Relaxed structures: Fm-3m MgS(100) on Pnma YCrO3(001)

6 cells of MgS(100) on 2 of YCrO3(001), with [011] along [010]; the film is strained by +2.7% and +0.6% in the plane and −0.7% along its normal. The learned potential PET-MAD placed the film on the substrate, for up to three pairs of terminations. DFT then relaxed up to 6 Å on each side of the interface, with the rest of the substrate held and the rest of the film rigid, and the same atoms of each slab alone.

The interface (28 Cr, 42 Mg, 84 O, 42 S and 28 Y atoms), relaxed in r2SCAN+rVV10:
224
Lattice="0 7.5238 0 -11.0538 0 0 0 0 50.4" pbc="T T F"
O -9.204 0.173 7.635
O -3.677 0.173 7.635
O -9.203 3.59 7.632
O -3.676 3.59 7.632
O -10.931 5.643 8.039
O -5.404 5.643 8.039
Y -8.109 1.884 8.421
Y -2.582 1.884 8.421
Y -8.602 5.644 8.439
Y -3.075 5.644 8.439
Cr -10.872 3.793 8.534
Cr -5.345 3.793 8.534
Cr -10.873 7.495 8.536
Cr -5.346 7.495 8.536
O -5.822 1.882 8.704
O -0.295 1.882 8.704
O -7.146 4.142 9.492
O -1.619 4.142 9.492
O -7.144 7.143 9.493
O -1.617 7.143 9.493
O -9.973 4.106 10.206
O -4.446 4.106 10.206
O -9.972 7.176 10.204
O -4.445 7.176 10.204
O -8.503 1.881 10.566
O -2.976 1.881 10.566
Y -5.903 5.642 10.974
Y -0.376 5.642 10.974
Cr -8.274 3.77 11.115
Cr -2.748 3.77 11.115
Cr -8.274 7.517 11.114
Cr -2.747 7.517 11.114
Y -10.7 1.881 11.199
Y -5.174 1.881 11.199
O -8.08 5.643 11.666
O -2.553 5.643 11.666
O -6.629 0.43 12.144
O -1.102 0.43 12.144
O -6.629 3.331 12.145
O -1.102 3.331 12.145
O -9.386 0.408 12.73
O -3.859 0.408 12.73
O -9.386 3.354 12.73
O -3.859 3.354 12.73
O -10.858 5.643 13.181
O -5.331 5.643 13.181
Y -7.913 1.881 13.643
Y -2.386 1.881 13.643
Cr -5.527 0 13.738
Cr 0 0 13.738
Cr -5.527 3.762 13.738
Cr 0 3.762 13.738
Y -8.668 5.643 13.833
Y -3.141 5.643 13.833
O -5.723 1.881 14.295
O -0.196 1.881 14.295
O -7.194 4.17 14.746
O -1.667 4.17 14.746
O -7.194 7.116 14.746
O -1.667 7.116 14.746
O -9.958 4.17 15.344
O -4.431 4.17 15.344
O -9.958 7.116 15.344
O -4.431 7.116 15.344
O -8.486 1.881 15.795
O -2.96 1.881 15.795
Y -5.904 5.643 16.257
Y -0.377 5.643 16.257
Cr -8.29 0 16.352
Cr -2.764 0 16.352
Y -10.677 1.881 16.447
Y -5.15 1.881 16.447
Cr -8.29 3.762 16.352
Cr -2.764 3.762 16.352
O -8.094 5.643 16.909
O -2.567 5.643 16.909
O -6.623 0.408 17.36
O -1.096 0.408 17.36
O -6.623 3.354 17.36
O -1.096 3.354 17.36
O -9.386 0.408 17.957
O -3.859 0.408 17.957
O -9.386 3.354 17.957
O -3.859 3.354 17.957
O -10.858 5.643 18.408
O -5.331 5.643 18.408
Y -7.913 1.881 18.87
Y -2.386 1.881 18.87
Cr -5.527 0 18.965
Cr 0 0 18.965
Cr -5.527 3.762 18.965
Cr 0 3.762 18.965
Y -8.668 5.643 19.06
Y -3.141 5.643 19.06
O -5.723 1.881 19.522
O -0.196 1.881 19.522
O -7.194 4.171 19.938
O -7.193 7.115 19.938
O -1.685 4.161 19.976
O -1.685 7.124 19.976
O -9.94 4.151 20.557
O -4.401 4.174 20.564
O -9.94 7.134 20.557
O -4.401 7.112 20.565
O -8.415 1.881 21.034
O -2.994 1.881 21.078
Y -0.372 5.643 21.432
Cr -8.255 3.769 21.549
Y -5.859 5.643 21.497
Cr -8.255 7.516 21.549
Cr -2.779 3.762 21.602
Cr -2.779 7.523 21.602
Y -10.609 1.881 21.673
Y -5.168 1.881 21.757
O -8.091 5.643 22.059
O -2.558 5.643 22.155
O -6.495 0.163 22.432
O -6.495 3.599 22.432
O -1.04 0.325 22.46
O -1.04 3.436 22.46
O -9.325 0.378 23.159
O -9.325 3.383 23.158
O -3.842 0.357 23.34
O -3.841 3.404 23.339
O -10.772 5.643 23.632
Cr -0.031 0.007 24.006
Cr -0.03 3.754 24.006
O -5.268 5.642 23.961
Cr -5.741 0.017 24.138
Cr -5.742 3.746 24.138
Y -8.541 5.643 24.201
O -5.954 1.882 24.282
Y -2.345 1.881 24.297
Y -2.929 5.643 24.312
O -0.099 1.881 24.354
Y -8.227 1.881 24.51
O -7.456 3.942 25.14
O -1.571 3.978 25.1
O -7.455 7.344 25.14
O -1.571 7.308 25.099
S -9.908 5.643 26.862
S -9.688 1.882 27.022
Mg -0.862 3.856 27.011
Mg -0.863 7.429 27.011
Mg -7.845 3.839 27.145
Mg -7.845 7.446 27.146
S -2.631 1.88 27.177
S -2.729 5.642 27.324
S -6.091 1.881 27.378
S -6.051 5.643 27.397
Mg -4.394 0.03 27.596
Mg -4.394 3.731 27.596
Mg -9.814 1.881 29.66
S -0.624 3.762 29.698
S -0.625 7.523 29.698
S -8.038 3.787 29.801
Mg -9.857 5.643 29.754
S -8.038 7.498 29.801
Mg -6.215 1.881 29.876
Mg -2.433 1.881 29.85
Mg -6.182 5.643 29.887
Mg -2.471 5.643 29.864
S -4.294 0.025 29.987
S -4.294 3.736 29.987
Mg -8.006 0.001 32.425
Mg -4.321 0.001 32.425
Mg -0.636 0.001 32.425
S -9.848 1.882 32.425
S -6.163 1.882 32.425
S -2.479 1.882 32.425
Mg -8.006 3.763 32.425
Mg -4.321 3.763 32.425
Mg -0.636 3.763 32.425
S -9.848 5.644 32.425
S -6.163 5.644 32.425
S -2.479 5.644 32.425
S -8.006 0.001 34.996
S -4.321 0.001 34.996
S -0.636 0.001 34.996
Mg -9.848 1.882 34.996
Mg -6.163 1.882 34.996
Mg -2.479 1.882 34.996
S -8.006 3.763 34.996
S -4.321 3.763 34.996
S -0.636 3.763 34.996
Mg -9.848 5.644 34.996
Mg -6.163 5.644 34.996
Mg -2.479 5.644 34.996
Mg -8.006 0.001 37.567
Mg -4.321 0.001 37.567
Mg -0.636 0.001 37.567
S -9.848 1.882 37.567
S -6.163 1.882 37.567
S -2.479 1.882 37.567
Mg -8.006 3.763 37.567
Mg -4.321 3.763 37.567
Mg -0.636 3.763 37.567
S -9.848 5.644 37.567
S -6.163 5.644 37.567
S -2.479 5.644 37.567
S -8.007 3.759 40.109
S -4.322 3.759 40.109
S -0.637 3.759 40.109
S -8.007 7.521 40.109
S -4.322 7.521 40.109
S -0.637 7.521 40.109
Mg -9.847 1.882 40.183
Mg -6.162 1.882 40.183
Mg -2.478 1.882 40.183
Mg -9.847 5.644 40.183
Mg -6.162 5.644 40.183
Mg -2.478 5.644 40.183
Mg -8.008 0.001 42.596
Mg -4.324 0.001 42.596
Mg -0.639 0.001 42.596
Mg -8.008 3.763 42.596
Mg -4.324 3.763 42.596
Mg -0.639 3.763 42.596
S -9.849 1.878 42.775
S -6.165 1.878 42.775
S -2.48 1.878 42.775
S -9.849 5.64 42.775
S -6.165 5.64 42.775
S -2.48 5.64 42.775

The strained slab of Fm-3m MgS(100) alone (42 Mg and 42 S atoms), relaxed in r2SCAN+rVV10:
84
Lattice="0 7.5238 0 -11.0538 0 0 0 0 28.8" pbc="T T F"
S -9.84 1.881 6.606
S -6.155 1.881 6.606
S -2.471 1.881 6.606
S -9.84 5.643 6.606
S -6.155 5.643 6.606
S -2.471 5.643 6.606
Mg -7.998 0.001 6.788
Mg -4.314 0.001 6.788
Mg -0.629 0.001 6.788
Mg -7.998 3.763 6.788
Mg -4.314 3.763 6.788
Mg -0.629 3.763 6.788
Mg -9.839 1.883 9.211
Mg -6.154 1.883 9.211
Mg -2.47 1.883 9.211
Mg -9.839 5.645 9.211
Mg -6.154 5.645 9.211
Mg -2.47 5.645 9.211
S -7.997 0.002 9.274
S -4.312 0.002 9.274
S -0.627 0.002 9.274
S -7.997 3.764 9.274
S -4.312 3.764 9.274
S -0.627 3.764 9.274
Mg -7.995 0.006 11.829
Mg -4.311 0.006 11.829
Mg -0.626 0.006 11.829
S -9.838 1.887 11.829
S -6.153 1.887 11.829
S -2.469 1.887 11.829
Mg -7.995 3.768 11.829
Mg -4.311 3.768 11.829
Mg -0.626 3.768 11.829
S -9.838 5.649 11.829
S -6.153 5.649 11.829
S -2.469 5.649 11.829
S -7.995 0.006 14.4
S -4.311 0.006 14.4
S -0.626 0.006 14.4
Mg -9.838 1.887 14.4
Mg -6.153 1.887 14.4
Mg -2.469 1.887 14.4
S -7.995 3.768 14.4
S -4.311 3.768 14.4
S -0.626 3.768 14.4
Mg -9.838 5.649 14.4
Mg -6.153 5.649 14.4
Mg -2.469 5.649 14.4
Mg -7.995 0.006 16.971
Mg -4.311 0.006 16.971
Mg -0.626 0.006 16.971
S -9.838 1.887 16.971
S -6.153 1.887 16.971
S -2.469 1.887 16.971
Mg -7.995 3.768 16.971
Mg -4.311 3.768 16.971
Mg -0.626 3.768 16.971
S -9.838 5.649 16.971
S -6.153 5.649 16.971
S -2.469 5.649 16.971
S -7.996 0.002 19.513
S -4.312 0.002 19.513
S -0.627 0.002 19.513
S -7.996 3.764 19.513
S -4.312 3.764 19.513
S -0.627 3.764 19.513
Mg -9.837 1.887 19.587
Mg -6.152 1.887 19.587
Mg -2.468 1.887 19.587
Mg -9.837 5.649 19.587
Mg -6.152 5.649 19.587
Mg -2.468 5.649 19.587
Mg -7.998 0.006 22
Mg -4.314 0.006 22
Mg -0.629 0.006 22
Mg -7.998 3.768 22
Mg -4.314 3.768 22
Mg -0.629 3.768 22
S -9.839 1.883 22.179
S -6.154 1.883 22.179
S -2.47 1.883 22.179
S -9.839 5.645 22.179
S -6.154 5.645 22.179
S -2.47 5.645 22.179
